Relaxed point defects in Cu4AlGa3Te8 (P-4)

Each is one defect in a periodic cell, named by the atoms that it adds and removes. Nearby atoms may have rearranged, and its site needn't be the most stable one. Unless it was free, the lattice is the bulk crystal's, which may come from another functional.

One interstitial H atom (Al4Cu16Ga12HTe32, charge +1), loosely relaxed in r2SCAN+rVV10:
65
Lattice="-12.0083 0 0 0 -12.0083 0 -6.0041 -6.0041 11.9537" pbc="T T T"
Al -3.033 -8.976 0.02
Al -9.006 -3.026 0.01
H -11.256 -11.324 0.534
Te -4.58 -10.498 1.492
Te -7.422 -7.479 1.518
Te -1.45 -7.486 1.494
Te -10.581 -4.503 1.494
Te -4.574 -4.504 1.5
Te -1.476 -1.551 1.549
Te -7.422 -1.515 1.478
Te -10.384 -10.297 1.689
Ga -3.029 -11.988 3.003
Cu -6.003 -9.006 2.998
Cu -12.06 -8.937 3.048
Ga -9.015 -5.985 3.002
Ga -3.015 -5.996 3.006
Cu -11.994 -3.025 3.012
Cu -6.002 -3.004 2.995
Ga -8.925 -12.108 3.079
Te -10.518 -13.6 4.519
Te -4.502 -13.582 4.49
Te -13.522 -10.437 4.494
Te -7.497 -10.433 4.503
Te -10.499 -7.554 4.518
Te -4.5 -7.581 4.494
Te -13.52 -4.431 4.495
Te -7.509 -4.425 4.488
Cu -15.01 -15.001 5.98
Cu -8.998 -15.017 5.994
Ga -12.012 -11.993 5.99
Ga -5.991 -12.014 5.984
Cu -15.008 -8.996 5.982
Cu -9.006 -9.007 5.989
Ga -12.025 -5.989 5.99
Ga -6.008 -6.005 5.964
Te -13.58 -13.502 7.471
Te -7.576 -13.496 7.471
Te -10.434 -10.509 7.481
Te -4.418 -10.515 7.467
Te -13.579 -7.5 7.477
Te -7.575 -7.496 7.467
Te -10.434 -4.513 7.48
Te -4.427 -4.512 7.461
Ga -11.996 -14.997 8.944
Ga -5.98 -14.996 8.919
Ga -6.015 -9.026 8.925
Cu -15.003 -12.005 8.962
Cu -9.006 -12.007 8.964
Ga -12.006 -9 8.956
Cu -15.003 -5.99 8.95
Cu -9.012 -6.019 8.962
Te -7.553 -16.501 10.424
Te -16.481 -7.477 10.424
Te -13.492 -16.577 10.453
Te -16.524 -13.427 10.454
Te -10.515 -13.434 10.462
Te -13.506 -10.567 10.463
Te -7.504 -10.569 10.459
Te -10.503 -7.451 10.47
Cu -6.34 -6.312 11.645
Al -14.918 -14.915 11.871
Cu -11.997 -6.001 11.946
Cu -12.005 -11.995 11.951
Cu -6.012 -11.998 11.951
Al -9.021 -9.032 11.952

One interstitial H atom (Al4Cu16Ga12HTe32, charge -1), loosely relaxed in r2SCAN+rVV10:
65
Lattice="-12.0083 0 0 0 -12.0083 0 -6.0041 -6.0041 11.9537" pbc="T T T"
Al -3.024 -9.017 0.015
Al -2.974 -3.07 0.01
Al -8.785 -9.381 0.364
H -7.937 -10.46 1.444
Te -7.398 -1.547 1.43
Te -10.855 -10.531 1.499
Te -4.596 -10.514 1.499
Te -1.457 -7.487 1.487
Te -10.581 -4.506 1.502
Te -4.581 -4.515 1.506
Te -1.462 -1.551 1.526
Te -7.398 -7.464 1.566
Ga -8.746 -11.606 2.595
Ga -3.02 -12.008 2.997
Ga -9.01 -5.991 3.006
Ga -2.969 -5.963 3.01
Cu -6.02 -3.014 3.008
Cu -11.912 -2.935 3.046
Cu -12.119 -8.976 3.06
Cu -5.919 -8.935 3.058
Te -10.341 -13.444 4.381
Te -4.516 -13.587 4.498
Te -13.546 -10.471 4.542
Te -7.449 -10.357 4.534
Te -10.521 -7.583 4.49
Te -4.415 -7.541 4.547
Te -13.465 -4.393 4.488
Te -7.517 -4.431 4.516
Ga -11.939 -12.087 5.908
Cu -15.006 -15.012 5.983
Cu -9.033 -14.952 5.955
Ga -6.022 -12.017 5.989
Cu -9.027 -8.996 6.004
Ga -12.009 -6.001 5.979
Ga -5.989 -5.995 5.986
Cu -15.02 -9.049 6.055
Te -13.555 -13.51 7.46
Te -7.544 -13.535 7.508
Te -4.431 -10.572 7.532
Te -10.434 -10.543 7.47
Te -13.553 -7.526 7.484
Te -7.549 -7.516 7.475
Te -10.425 -4.494 7.452
Te -4.43 -4.501 7.492
Ga -12.021 -15.032 8.946
Cu -15.017 -6.033 8.943
Cu -8.993 -5.996 8.919
Ga -5.918 -14.96 9.045
Cu -15.02 -12.104 9.022
Cu -8.996 -12.026 8.97
Ga -11.984 -9.035 8.958
Ga -6.008 -9.043 8.974
Te -13.456 -16.66 10.419
Te -7.539 -16.549 10.439
Te -10.414 -7.508 10.427
Te -10.519 -13.465 10.464
Te -13.512 -10.58 10.458
Te -7.459 -10.642 10.494
Te -16.525 -7.456 10.466
Te -16.315 -13.625 10.617
Cu -17.901 -12.102 11.922
Cu -12.01 -12.008 11.946
Al -15.019 -9.028 11.949
Cu -11.92 -6.076 11.884
Cu -6.129 -6.077 11.897

One interstitial H atom (Al8Cu32Ga24HTe64, atomic moments summing to 0.6 μB), relaxed in r2SCAN+rVV10:
129
Lattice="0 12.0083 -11.9537 12.0083 0 -11.9537 -12.0083 0 -11.9537" pbc="T T T"
Te 1.496 10.449 -31.39
Cu -3.009 9.004 -29.869
Cu 2.994 9.02 -29.892
Te 1.568 7.51 -28.393
Te -1.571 10.518 -28.39
Te 4.432 10.517 -28.392
Cu -2.999 5.997 -26.887
Ga -0.001 9.014 -26.908
Te 1.507 4.581 -25.408
Te -1.501 7.454 -25.395
Te 4.508 7.452 -25.399
Te -4.508 10.569 -25.404
Te 1.501 10.57 -25.396
Te 7.503 10.568 -25.398
Al 3.035 3.056 -23.919
Cu 0.002 6.01 -23.913
Al -3.006 9.015 -23.909
Al 3.003 9.008 -23.909
Al 8.981 8.992 -23.913
Al -9.062 9.066 -23.902
Cu -11.715 11.783 -23.702
H -10.724 10.867 -22.859
Te 1.485 1.626 -22.359
Te -1.452 4.519 -22.417
Te 4.593 4.523 -22.406
Te -4.579 7.52 -22.422
Te 1.439 7.51 -22.414
Te 7.44 7.496 -22.406
Te -7.452 10.532 -22.426
Te -1.441 10.511 -22.415
Te 4.565 10.503 -22.412
Te 10.505 10.462 -22.369
Ga 3.006 0.022 -20.914
Cu -6.009 3.014 -20.919
Cu -0.037 3.05 -20.893
Cu 6.006 3.003 -20.909
Ga -3.02 6.022 -20.919
Ga 3.003 6.01 -20.915
Ga 9.003 5.994 -20.902
Cu -6.02 9.022 -20.932
Cu -0.001 9.011 -20.922
Cu 6.003 9.005 -20.918
Cu 11.985 8.982 -20.88
Te -1.511 1.571 -19.424
Te 4.518 1.576 -19.397
Te -4.502 4.441 -19.424
Te 1.513 4.433 -19.417
Te 7.511 4.422 -19.405
Te 10.493 7.549 -19.386
Te -7.517 7.588 -19.431
Te -1.506 7.58 -19.427
Te 4.507 7.571 -19.418
Te -4.511 10.444 -19.434
Te 1.507 10.439 -19.427
Te 7.505 10.43 -19.415
Ga -0.007 5.993 -17.952
Ga -5.994 0.004 -17.941
Ga 0.001 0.002 -17.938
Cu -8.996 3.023 -17.949
Cu -3.006 3.008 -17.934
Cu 3.007 3.005 -17.919
Cu 9.012 2.993 -17.913
Ga -6.009 6.018 -17.946
Ga 6.008 6 -17.924
Cu -3.017 9.008 -17.947
Cu 3.003 9.006 -17.937
Te 1.573 7.475 -16.464
Te -1.595 10.526 -16.462
Te 4.449 10.508 -16.452
Te -4.431 1.501 -16.438
Te 1.566 1.498 -16.435
Te 7.608 1.484 -16.395
Te -7.571 4.517 -16.442
Te -1.575 4.511 -16.44
Te 4.44 4.508 -16.42
Te 10.444 4.475 -16.396
Te -4.436 7.505 -16.44
Te 7.571 7.495 -16.419
Cu -8.966 0.048 -15.013
Ga -6 3.011 -14.961
Ga -0.003 3.008 -14.957
Cu -9.001 6.018 -14.954
Ga -6.004 9.014 -14.959
Ga -0.033 8.974 -15.036
Cu -3.003 0.004 -14.945
Cu 3.001 0.004 -14.945
Cu 9.066 0.014 -14.881
Ga 6.019 3.002 -14.944
Cu -3.003 6.01 -14.948
Cu 3.007 6.012 -14.937
Ga 5.987 8.994 -14.937
Te 1.536 10.528 -13.62
Te -1.499 7.452 -13.451
Te -1.502 1.446 -13.445
Te 4.504 1.444 -13.443
Te -7.505 1.454 -13.446
Te 7.536 4.534 -13.423
Te -4.502 4.566 -13.448
Te 1.499 4.565 -13.447
Te 4.482 7.46 -13.414
Te 10.642 1.337 -13.316
Cu -5.999 0.011 -11.965
Cu -0.001 0.004 -11.959
Cu 6.001 0 -11.956
Al -3.002 3.007 -11.955
Al 3.002 3.006 -11.956
Cu -5.996 6.012 -11.965
Cu -0.001 6.007 -11.963
Cu 6.009 6 -11.968
Al 9.047 2.953 -11.949
Te -4.569 1.513 -10.463
Te 1.439 1.506 -10.463
Te 7.43 1.51 -10.458
Te -1.44 4.507 -10.464
Te 4.561 4.508 -10.464
Te 1.413 7.524 -10.462
Ga -3.008 0.008 -8.966
Ga 3.003 0.006 -8.965
Cu -0.001 3.008 -8.971
Ga 2.991 6.023 -8.978
Ga 8.974 0.011 -8.95
Te -1.506 1.58 -7.475
Te 4.505 1.574 -7.471
Te 1.503 4.443 -7.479
Ga -5.983 0.006 -5.96
Ga 0.001 0.006 -5.996
Ga -0.001 5.979 -5.954
Te 1.571 1.52 -4.511
Ga 0.01 2.961 -2.955
